Relaxed structures from a DFT study of Al substituting for Si at the Σ5 (210)[001] symmetric tilt grain boundary in fluorite NiSi2

They can include metastable forms and reference structures, such as a clean host or a free molecule. Learned potentials proposed many of the starting structures, and made any amorphous part.

A slab (AlNi84Si167), relaxed in r2SCAN with the first 42 atoms held:
252
Lattice="10.7722 0 0 5.3861 12.0437 0 0 0 38.74" pbc="T T F"
Si 4.012 5.509 17.195
Si 6.872 5.541 17.186
Si 9.374 5.605 17.165
Si 12.158 5.59 17.237
Si 12.091 11.531 17.195
Si 6.681 11.626 17.165
Si 9.465 11.612 17.237
Si 14.951 11.562 17.186
Ni 5.518 3.776 17.561
Ni 10.69 3.77 17.592
Ni 7.997 9.792 17.592
Ni 13.597 9.798 17.561
Si 9.658 1.778 18.172
Si 6.965 7.8 18.172
Si 6.601 1.78 18.279
Si 3.908 7.803 18.279
Si 2.777 2.06 18.673
Si 10.856 8.082 18.673
Si 12.164 4.05 19.293
Si 4.039 4.059 19.288
Ni 2.717 5.968 19.281
Si 9.471 10.072 19.293
Si 12.118 10.081 19.288
Ni 10.796 11.989 19.281
Si 9.286 4.133 19.361
Si 6.593 10.155 19.361
Si 6.804 3.947 19.474
Si 14.883 9.969 19.474
Ni 10.624 0.05 19.753
Ni 7.931 6.073 19.753
Si 1.223 1.742 20.458
Si 4.324 1.721 20.476
Ni 6.716 1.801 20.549
Si 9.167 1.834 20.487
Si 12.403 7.743 20.476
Ni 4.023 7.823 20.549
Si 9.302 7.764 20.458
Si 6.474 7.856 20.487
Ni 10.736 3.636 21.116
Ni 8.043 9.658 21.116
Ni 5.267 3.76 21.173
Ni 13.346 9.782 21.173
Si 9.487 1.722 6.486
Si 6.827 7.772 6.47
Si 1.073 2.053 6.783
Si 9.182 8.041 6.772
Ni 8.181 5.931 7.055
Ni 5.427 11.982 7.122
Si 9.725 4.124 7.455
Si 7.011 10.164 7.474
Si 14.658 10.24 7.535
Si 4.083 4.144 7.646
Si 6.613 4.194 7.552
Si 12.14 10.209 7.642
Ni 12.224 4.131 7.703
Ni 9.506 10.14 7.704
Ni 8.029 2.371 8.132
Ni 5.323 8.454 8.091
Ni 2.863 2.228 8.202
Ni 10.956 8.264 8.205
Si 12.235 6.402 8.547
Si 4.139 0.371 8.55
Si 6.687 0.527 8.599
Si 4.019 6.553 8.611
Al 6.72 6.578 8.746
Si 1.426 0.522 8.787
Si 9.398 0.56 8.758
Si 9.491 6.55 8.789
Ni 5.349 4.794 9.522
Ni 10.768 4.782 9.5
Ni 8.073 10.798 9.51
Ni 13.452 10.871 9.512
Si 1.404 3.003 9.845
Si 6.731 3.007 9.894
Si 9.411 2.987 9.883
Si 4.041 9.037 9.878
Si 6.716 8.997 9.877
Si 9.489 9.023 9.851
Si 4.068 2.963 9.959
Si 12.163 9.014 9.955
Ni 5.419 1.162 10.514
Ni 13.499 7.2 10.512
Ni 10.786 1.204 10.55
Ni 8.13 7.246 10.603
Si 4.032 5.432 11.189
Si 6.756 5.444 11.165
Si 9.435 5.427 11.17
Si 12.157 5.431 11.15
Si 6.735 11.444 11.165
Si 9.464 11.445 11.157
Si 12.12 11.457 11.195
Si 14.832 11.461 11.18
Ni 8.089 3.611 11.738
Ni 5.39 9.635 11.738
Ni 2.708 3.617 11.793
Ni 10.806 9.647 11.797
Si 1.351 1.833 12.32
Si 4.066 1.801 12.294
Si 6.749 1.801 12.295
Si 9.442 1.826 12.319
Si 4.058 7.824 12.293
Si 6.749 7.849 12.327
Si 12.15 7.824 12.295
Si 9.455 7.864 12.346
Ni 2.714 0.041 12.956
Ni 8.095 0.038 12.982
Ni 5.397 6.056 12.976
Ni 10.807 6.058 12.964
Si 6.739 4.251 13.511
Si 9.454 4.259 13.513
Si 6.758 10.279 13.513
Si 14.817 10.269 13.519
Si 4.054 4.247 13.579
Si 12.134 4.251 13.573
Si 9.439 10.277 13.568
Si 12.142 10.271 13.585
Ni 5.411 2.42 14.073
Ni 10.772 2.448 14.105
Ni 13.491 8.44 14.078
Ni 8.081 8.477 14.115
Si 1.376 0.689 14.746
Si 9.428 0.665 14.747
Si 6.735 6.688 14.742
Si 9.457 6.712 14.745
Si 6.757 0.648 14.755
Si 4.038 0.673 14.775
Si 4.064 6.666 14.754
Si 12.124 6.692 14.78
Ni 8.096 4.904 15.267
Ni 5.403 10.924 15.27
Ni 2.705 4.895 15.374
Ni 10.781 10.921 15.369
Si 4.081 3.053 15.939
Si 6.772 3.058 15.853
Si 9.419 3.099 15.859
Si 4.08 9.077 15.857
Si 6.726 9.121 15.863
Si 12.159 9.076 15.939
Si 12.104 3.086 15.955
Si 9.413 9.112 15.959
Ni 2.688 1.305 16.554
Ni 8.094 1.273 16.567
Ni 5.402 7.294 16.565
Ni 10.767 7.327 16.553
Si 12.156 5.449 21.507
Si 4.002 5.648 21.488
Si 9.463 11.471 21.507
Si 12.081 11.669 21.488
Si 9.383 5.472 21.585
Si 6.69 11.493 21.585
Si 6.711 5.464 21.666
Si 14.79 11.486 21.666
Ni 2.715 1.216 22.196
Ni 10.794 7.238 22.196
Ni 8.157 1.23 22.425
Ni 5.464 7.252 22.425
Si 1.355 3.012 22.843
Si 6.722 3.006 22.783
Si 9.434 9.034 22.843
Si 14.801 9.028 22.783
Si 4.015 3.034 22.877
Si 9.462 3.028 22.934
Si 6.77 9.05 22.934
Si 12.094 9.056 22.877
Ni 8.104 4.834 23.442
Ni 2.671 4.869 23.364
Ni 5.411 10.855 23.442
Ni 10.751 10.89 23.364
Si 1.388 0.598 24.017
Si 4.037 0.622 24.007
Si 9.467 6.62 24.016
Si 12.116 6.644 24.007
Si 6.735 0.593 24.079
Si 9.472 0.593 24.11
Si 4.042 6.615 24.079
Si 6.779 6.615 24.11
Ni 5.386 2.397 24.643
Ni 13.465 8.419 24.643
Ni 10.849 2.391 24.691
Ni 8.156 8.413 24.691
Si 4.047 4.216 25.195
Si 6.738 4.184 25.232
Si 9.459 4.194 25.241
Si 12.159 4.222 25.221
Si 6.766 10.216 25.241
Si 9.466 10.244 25.221
Si 12.127 10.237 25.195
Si 14.817 10.206 25.232
Ni 10.802 6.007 25.79
Ni 8.109 12.029 25.79
Ni 5.391 5.981 25.869
Ni 13.47 12.003 25.869
Si 4.071 1.773 26.445
Si 12.15 7.794 26.446
Si 1.393 1.76 26.468
Si 6.735 1.779 26.458
Si 9.442 1.759 26.452
Si 4.042 7.801 26.458
Si 6.749 7.781 26.452
Si 9.473 7.782 26.468
Ni 2.745 3.58 27.004
Ni 8.094 3.554 27.009
Ni 5.401 9.576 27.009
Ni 10.824 9.602 27.004
Si 9.422 5.385 27.587
Si 12.161 5.39 27.581
Si 6.729 11.406 27.587
Si 9.468 11.412 27.581
Si 6.747 5.343 27.678
Si 4.067 5.367 27.678
Si 12.146 11.388 27.678
Si 14.826 11.365 27.678
Ni 10.783 1.124 28.191
Ni 5.407 1.163 28.221
Ni 8.09 7.146 28.191
Ni 13.486 7.185 28.221
Si 1.335 2.94 28.802
Si 9.414 8.962 28.802
Si 4.049 2.947 28.889
Si 9.449 2.917 28.853
Si 6.756 8.938 28.853
Si 12.129 8.969 28.89
Si 6.768 2.971 28.961
Si 4.075 8.993 28.961
Ni 10.786 4.755 29.221
Ni 8.093 10.777 29.221
Ni 5.4 4.746 29.411
Ni 13.479 10.768 29.411
Si 3.983 0.494 29.996
Si 6.824 0.533 30.021
Si 12.062 6.516 29.996
Si 4.13 6.555 30.021
Si 9.496 0.495 30.105
Si 6.803 6.516 30.105
Si 1.237 0.386 30.211
Si 9.316 6.408 30.211
Ni 2.579 2.257 30.549
Ni 10.659 8.279 30.549
Ni 8.191 2.327 30.627
Ni 5.498 8.349 30.627
Si 9.594 4.104 31.179
Si 12.041 4.118 31.161
Si 6.901 10.126 31.179
Si 9.348 10.14 31.161
Si 4.046 4.044 31.254
Si 12.125 10.066 31.254
Ni 2.698 5.907 31.626
Ni 10.777 11.93 31.626
Si 6.524 1.878 32.073
Si 3.833 7.898 32.074
Si 4.152 1.778 32.237
Si 12.233 7.801 32.237

A slab (AlNi84Si167), relaxed in r2SCAN with the first 42 atoms held:
252
Lattice="10.7722 0 0 5.3861 12.0437 0 0 0 38.74" pbc="T T F"
Si 4.012 5.509 17.195
Si 6.872 5.541 17.186
Si 9.374 5.605 17.165
Si 12.158 5.59 17.237
Si 12.091 11.531 17.195
Si 6.681 11.626 17.165
Si 9.465 11.612 17.237
Si 14.951 11.562 17.186
Ni 5.518 3.776 17.561
Ni 10.69 3.77 17.592
Ni 7.997 9.792 17.592
Ni 13.597 9.798 17.561
Si 9.658 1.778 18.172
Si 6.965 7.8 18.172
Si 6.601 1.78 18.279
Si 3.908 7.803 18.279
Si 2.777 2.06 18.673
Si 10.856 8.082 18.673
Si 12.164 4.05 19.293
Si 4.039 4.059 19.288
Ni 2.717 5.968 19.281
Si 9.471 10.072 19.293
Si 12.118 10.081 19.288
Ni 10.796 11.989 19.281
Si 9.286 4.133 19.361
Si 6.593 10.155 19.361
Si 6.804 3.947 19.474
Si 14.883 9.969 19.474
Ni 10.624 0.05 19.753
Ni 7.931 6.073 19.753
Si 1.223 1.742 20.458
Si 4.324 1.721 20.476
Ni 6.716 1.801 20.549
Si 9.167 1.834 20.487
Si 12.403 7.743 20.476
Ni 4.023 7.823 20.549
Si 9.302 7.764 20.458
Si 6.474 7.856 20.487
Ni 10.736 3.636 21.116
Ni 8.043 9.658 21.116
Ni 5.267 3.76 21.173
Ni 13.346 9.782 21.173
Si 9.519 1.738 6.507
Si 6.821 7.758 6.505
Si 1.122 2.018 6.762
Si 9.195 8.046 6.766
Ni 8.138 5.955 7.135
Ni 5.447 11.974 7.135
Si 9.7 4.137 7.477
Si 6.624 4.197 7.547
Si 7.01 10.156 7.476
Si 14.702 10.218 7.547
Si 4.101 4.178 7.629
Si 12.178 10.2 7.63
Ni 12.175 4.111 7.697
Ni 9.489 10.138 7.699
Ni 8.038 2.372 8.142
Ni 5.343 8.394 8.141
Ni 2.888 2.254 8.202
Ni 10.966 8.275 8.202
Si 4.142 0.372 8.55
Si 12.22 6.392 8.548
Si 6.698 0.514 8.59
Si 4.004 6.534 8.589
Si 1.443 0.541 8.797
Si 9.41 0.558 8.763
Si 6.716 6.581 8.764
Si 9.521 6.563 8.797
Ni 5.394 4.84 9.512
Ni 10.764 4.782 9.515
Ni 8.071 10.804 9.514
Ni 13.473 10.863 9.512
Si 1.41 3.007 9.841
Si 9.49 9.029 9.842
Si 6.739 3.008 9.899
Si 9.413 2.985 9.894
Si 4.045 9.03 9.898
Si 6.72 9.007 9.893
Si 4.094 2.992 9.951
Si 12.173 9.014 9.951
Ni 5.424 1.17 10.507
Ni 13.503 7.191 10.506
Ni 10.793 1.21 10.557
Ni 8.1 7.233 10.557
Si 4.045 5.435 11.184
Si 6.761 5.443 11.184
Si 9.429 5.427 11.174
Si 12.162 5.43 11.154
Si 6.736 11.449 11.174
Si 9.469 11.452 11.154
Si 12.124 11.457 11.184
Si 14.84 11.465 11.184
Ni 8.086 3.613 11.747
Ni 5.393 9.635 11.746
Ni 2.724 3.622 11.784
Ni 10.803 9.644 11.785
Si 1.363 1.84 12.321
Si 4.072 1.803 12.291
Si 6.749 1.802 12.296
Si 9.444 1.827 12.322
Si 4.056 7.823 12.295
Si 6.75 7.849 12.322
Si 12.152 7.825 12.29
Si 9.442 7.862 12.321
Ni 2.72 0.043 12.957
Ni 8.093 0.037 12.977
Ni 5.4 6.058 12.977
Ni 10.8 6.065 12.957
Si 6.738 4.249 13.523
Si 9.455 4.261 13.517
Si 6.762 10.283 13.517
Si 14.817 10.271 13.522
Si 4.058 4.248 13.581
Si 12.137 4.256 13.565
Si 9.444 10.278 13.565
Si 12.138 10.27 13.581
Ni 5.411 2.419 14.076
Ni 10.778 2.452 14.102
Ni 13.49 8.441 14.076
Ni 8.084 8.474 14.102
Si 1.379 0.691 14.746
Si 9.43 0.666 14.745
Si 6.737 6.688 14.745
Si 9.458 6.713 14.746
Si 6.757 0.647 14.755
Si 4.04 0.673 14.777
Si 4.064 6.669 14.755
Si 12.119 6.695 14.777
Ni 8.098 4.905 15.271
Ni 5.405 10.926 15.271
Ni 2.703 4.898 15.369
Ni 10.782 10.92 15.369
Si 4.08 3.054 15.94
Si 6.773 3.056 15.856
Si 9.422 3.098 15.859
Si 4.08 9.078 15.856
Si 6.729 9.12 15.859
Si 12.159 9.076 15.94
Si 12.106 3.088 15.955
Si 9.413 9.11 15.955
Ni 2.688 1.305 16.555
Ni 8.096 1.273 16.565
Ni 5.403 7.295 16.565
Ni 10.767 7.327 16.555
Si 12.157 5.449 21.509
Si 4.002 5.647 21.49
Si 9.465 11.47 21.507
Si 12.081 11.669 21.488
Si 9.384 5.471 21.585
Si 6.691 11.493 21.587
Si 6.711 5.463 21.665
Si 14.791 11.484 21.667
Ni 2.718 1.215 22.194
Ni 10.795 7.237 22.198
Ni 8.157 1.227 22.425
Ni 5.464 7.25 22.423
Si 1.358 3.011 22.842
Si 6.721 3.004 22.783
Si 9.434 9.033 22.844
Si 14.801 9.026 22.782
Si 4.016 3.034 22.879
Si 9.463 3.025 22.932
Si 6.769 9.047 22.934
Si 12.095 9.055 22.875
Ni 8.102 4.83 23.437
Ni 2.673 4.868 23.367
Ni 5.411 10.851 23.444
Ni 10.752 10.889 23.365
Si 1.389 0.595 24.013
Si 4.038 0.622 24.007
Si 9.462 6.617 24.014
Si 12.117 6.642 24.009
Si 6.738 0.591 24.081
Si 9.474 0.589 24.109
Si 4.045 6.615 24.081
Si 6.779 6.613 24.109
Ni 5.388 2.397 24.645
Ni 13.468 8.419 24.639
Ni 10.853 2.385 24.684
Ni 8.154 8.41 24.69
Si 4.05 4.217 25.203
Si 6.743 4.183 25.233
Si 9.463 4.189 25.233
Si 12.157 4.219 25.222
Si 6.766 10.212 25.246
Si 9.462 10.242 25.218
Si 12.13 10.235 25.196
Si 14.821 10.2 25.238
Ni 10.794 6.001 25.783
Ni 8.107 12.028 25.785
Ni 5.396 5.979 25.867
Ni 13.476 12.001 25.872
Si 4.069 1.77 26.444
Si 12.139 7.793 26.432
Si 1.394 1.759 26.468
Si 6.743 1.778 26.456
Si 9.453 1.754 26.45
Si 4.045 7.799 26.464
Si 6.746 7.781 26.46
Si 9.47 7.78 26.468
Ni 2.741 3.578 27.004
Ni 8.112 3.551 27
Ni 5.405 9.576 27.018
Ni 10.818 9.6 26.996
Si 9.425 5.391 27.591
Si 12.158 5.393 27.583
Si 6.733 11.408 27.588
Si 9.466 11.407 27.576
Si 6.758 5.343 27.674
Si 4.071 5.368 27.689
Si 12.147 11.375 27.675
Si 14.83 11.359 27.686
Ni 5.41 1.147 28.209
Ni 10.788 1.126 28.196
Ni 8.091 7.156 28.197
Ni 13.461 7.195 28.193
Si 1.335 2.954 28.806
Si 9.418 8.967 28.807
Si 4.057 2.94 28.882
Si 6.793 2.937 28.936
Si 9.46 2.923 28.854
Si 6.748 8.942 28.881
Si 12.123 8.971 28.886
Si 4.074 8.983 28.987
Ni 10.785 4.772 29.234
Ni 8.097 10.786 29.222
Ni 5.442 4.686 29.385
Ni 13.478 10.771 29.413
Si 3.987 0.507 29.991
Si 6.828 0.537 30.017
Si 12.092 6.526 30.02
Si 9.501 0.494 30.106
Al 4.137 6.515 30.067
Si 6.793 6.533 30.1
Si 1.245 0.399 30.217
Si 9.306 6.423 30.227
Ni 2.582 2.275 30.552
Ni 8.202 2.326 30.627
Ni 10.658 8.288 30.56
Ni 5.506 8.402 30.689
Si 4.029 4.068 31.247
Si 9.587 4.107 31.182
Si 12.028 4.125 31.176
Si 6.917 10.154 31.192
Si 9.356 10.158 31.163
Si 12.126 10.068 31.253
Ni 10.783 11.945 31.624
Ni 13.409 5.911 31.73
Si 6.529 1.895 32.067
Si 3.79 7.959 32.092
Si 4.162 1.801 32.234
Si 12.208 7.815 32.275

A slab (AlNi84Si167), relaxed in r2SCAN with the first 42 atoms held:
252
Lattice="10.7722 0 0 5.3861 12.0437 0 0 0 38.74" pbc="T T F"
Si 4.012 5.509 17.195
Si 6.872 5.541 17.186
Si 9.374 5.605 17.165
Si 12.158 5.59 17.237
Si 12.091 11.531 17.195
Si 6.681 11.626 17.165
Si 9.465 11.612 17.237
Si 14.951 11.562 17.186
Ni 5.518 3.776 17.561
Ni 10.69 3.77 17.592
Ni 7.997 9.792 17.592
Ni 13.597 9.798 17.561
Si 9.658 1.778 18.172
Si 6.965 7.8 18.172
Si 6.601 1.78 18.279
Si 3.908 7.803 18.279
Si 2.777 2.06 18.673
Si 10.856 8.082 18.673
Si 12.164 4.05 19.293
Si 4.039 4.059 19.288
Ni 2.717 5.968 19.281
Si 9.471 10.072 19.293
Si 12.118 10.081 19.288
Ni 10.796 11.989 19.281
Si 9.286 4.133 19.361
Si 6.593 10.155 19.361
Si 6.804 3.947 19.474
Si 14.883 9.969 19.474
Ni 10.624 0.05 19.753
Ni 7.931 6.073 19.753
Si 1.223 1.742 20.458
Si 4.324 1.721 20.476
Ni 6.716 1.801 20.549
Si 9.167 1.834 20.487
Si 12.403 7.743 20.476
Ni 4.023 7.823 20.549
Si 9.302 7.764 20.458
Si 6.474 7.856 20.487
Ni 10.736 3.636 21.116
Ni 8.043 9.658 21.116
Ni 5.267 3.76 21.173
Ni 13.346 9.782 21.173
Si 6.815 7.833 6.486
Si 1.446 1.672 6.584
Si 9.874 2.007 6.642
Si 9.188 8.171 6.781
Ni 8.156 6.092 7.113
Ni 5.514 11.904 7.102
Si 9.52 4.268 7.541
Si 7.122 10.152 7.467
Si 14.661 10.252 7.529
Ni 11.796 3.738 7.571
Si 6.845 4.237 7.55
Ni 9.588 10.203 7.743
Si 12.153 10.247 7.654
Al 3.381 4.426 7.77
Ni 5.354 8.48 8.135
Ni 8.135 2.385 8.174
Ni 10.994 8.278 8.215
Ni 2.829 2.191 8.276
Si 12.231 6.365 8.52
Si 4.172 0.391 8.599
Si 6.736 0.557 8.621
Si 4.049 6.693 8.649
Si 9.467 0.536 8.733
Si 6.706 6.634 8.734
Si 1.389 0.504 8.841
Si 9.536 6.61 8.807
Ni 5.358 4.834 9.325
Ni 10.757 4.804 9.504
Ni 8.089 10.801 9.534
Ni 13.478 10.884 9.52
Si 1.355 2.981 9.853
Si 4.112 2.967 9.945
Si 6.734 3.016 9.868
Si 9.441 2.992 9.942
Si 6.728 9.022 9.904
Si 9.509 9.029 9.862
Si 14.82 9.072 9.902
Si 12.177 9.037 9.97
Ni 5.449 1.176 10.534
Ni 13.516 7.217 10.507
Ni 10.773 1.19 10.597
Ni 8.08 7.226 10.55
Si 4.053 5.416 11.107
Si 6.726 5.422 11.11
Si 12.174 5.437 11.133
Si 9.42 5.435 11.171
Si 6.743 11.445 11.194
Si 9.48 11.465 11.174
Si 12.133 11.461 11.201
Si 14.83 11.464 11.209
Ni 8.06 3.626 11.737
Ni 2.726 3.624 11.771
Ni 5.393 9.635 11.753
Ni 10.805 9.648 11.796
Si 1.367 1.844 12.331
Si 4.075 1.811 12.296
Si 6.751 1.807 12.315
Si 9.421 1.829 12.336
Si 4.057 7.829 12.301
Si 6.743 7.842 12.319
Si 12.155 7.827 12.292
Si 9.436 7.858 12.314
Ni 5.387 6.037 12.926
Ni 10.804 6.064 12.945
Ni 8.085 0.034 13.001
Ni 2.727 0.051 12.968
Si 6.731 4.252 13.523
Si 9.444 4.27 13.504
Si 6.767 10.284 13.521
Si 14.815 10.27 13.531
Si 4.051 4.243 13.578
Si 12.14 4.258 13.558
Si 9.445 10.28 13.575
Si 12.133 10.268 13.596
Ni 5.405 2.422 14.084
Ni 10.768 2.462 14.098
Ni 13.491 8.44 14.08
Ni 8.083 8.47 14.096
Si 1.375 0.699 14.748
Si 4.064 6.659 14.735
Si 6.731 6.677 14.718
Si 9.461 6.713 14.744
Si 6.749 0.647 14.766
Si 4.042 0.673 14.788
Si 9.431 0.67 14.754
Si 12.118 6.692 14.774
Ni 8.099 4.909 15.269
Ni 5.408 10.928 15.272
Ni 2.702 4.898 15.369
Ni 10.778 10.916 15.381
Si 4.076 3.057 15.944
Si 6.775 3.062 15.857
Si 9.419 3.103 15.859
Si 4.081 9.078 15.857
Si 6.731 9.119 15.857
Si 12.16 9.073 15.944
Si 12.103 3.092 15.953
Si 9.408 9.103 15.956
Ni 5.405 7.291 16.547
Ni 2.684 1.307 16.556
Ni 8.094 1.275 16.568
Ni 10.769 7.326 16.555
Si 12.157 5.449 21.506
Si 4.002 5.647 21.487
Si 9.464 11.471 21.507
Si 12.081 11.669 21.487
Si 9.384 5.471 21.585
Si 6.691 11.493 21.585
Si 6.712 5.463 21.665
Si 14.791 11.486 21.666
Ni 2.716 1.215 22.196
Ni 10.795 7.237 22.196
Ni 8.157 1.229 22.425
Ni 5.464 7.25 22.424
Si 1.355 3.011 22.842
Si 6.722 3.005 22.782
Si 9.434 9.033 22.842
Si 14.801 9.027 22.783
Si 4.016 3.033 22.877
Si 9.463 3.027 22.933
Si 6.77 9.049 22.934
Si 12.095 9.054 22.876
Ni 8.104 4.832 23.441
Ni 2.672 4.867 23.363
Ni 5.411 10.854 23.442
Ni 10.751 10.889 23.363
Si 1.388 0.596 24.016
Si 4.038 0.62 24.006
Si 9.468 6.618 24.016
Si 12.116 6.642 24.006
Si 6.736 0.591 24.078
Si 9.473 0.592 24.109
Si 4.043 6.613 24.078
Si 6.78 6.614 24.109
Ni 5.386 2.395 24.643
Ni 13.465 8.416 24.643
Ni 10.85 2.389 24.69
Ni 8.157 8.411 24.69
Si 4.048 4.213 25.194
Si 6.739 4.181 25.231
Si 9.46 4.192 25.241
Si 12.16 4.219 25.22
Si 6.767 10.213 25.241
Si 9.467 10.241 25.22
Si 12.127 10.235 25.195
Si 14.818 10.203 25.232
Ni 10.803 6.005 25.789
Ni 8.11 12.026 25.789
Ni 5.392 5.979 25.868
Ni 13.471 12 25.869
Si 4.072 1.769 26.445
Si 12.151 7.791 26.445
Si 1.394 1.757 26.468
Si 6.736 1.777 26.458
Si 9.443 1.756 26.451
Si 4.043 7.798 26.458
Si 6.75 7.778 26.451
Si 9.473 7.779 26.468
Ni 2.746 3.577 27.003
Ni 8.095 3.551 27.008
Ni 5.402 9.573 27.009
Ni 10.825 9.599 27.003
Si 9.423 5.381 27.587
Si 12.162 5.386 27.581
Si 6.73 11.403 27.587
Si 9.469 11.408 27.581
Si 6.748 5.34 27.677
Si 4.068 5.363 27.678
Si 12.147 11.385 27.678
Si 14.827 11.361 27.677
Ni 10.784 1.121 28.19
Ni 5.408 1.159 28.22
Ni 8.091 7.142 28.191
Ni 13.488 7.181 28.22
Si 1.336 2.937 28.801
Si 9.415 8.958 28.802
Si 4.05 2.944 28.888
Si 9.451 2.913 28.852
Si 6.757 8.935 28.852
Si 12.13 8.966 28.889
Si 6.77 2.967 28.96
Si 4.077 8.989 28.96
Ni 10.787 4.752 29.22
Ni 8.094 10.773 29.22
Ni 5.402 4.742 29.41
Ni 13.481 10.764 29.411
Si 3.984 0.49 29.995
Si 6.825 0.53 30.021
Si 12.063 6.512 29.995
Si 4.132 6.551 30.021
Si 9.498 0.491 30.104
Si 6.805 6.512 30.104
Si 1.238 0.382 30.211
Si 9.317 6.405 30.211
Ni 2.58 2.253 30.548
Ni 10.66 8.276 30.549
Ni 8.193 2.323 30.626
Ni 5.499 8.345 30.626
Si 9.596 4.1 31.178
Si 12.042 4.114 31.16
Si 6.903 10.122 31.179
Si 9.349 10.136 31.16
Si 4.048 4.039 31.253
Si 12.125 10.063 31.253
Ni 2.7 5.903 31.625
Ni 10.778 11.926 31.625
Si 6.525 1.876 32.071
Si 3.837 7.891 32.076
Si 4.153 1.774 32.236
Si 12.236 7.798 32.236
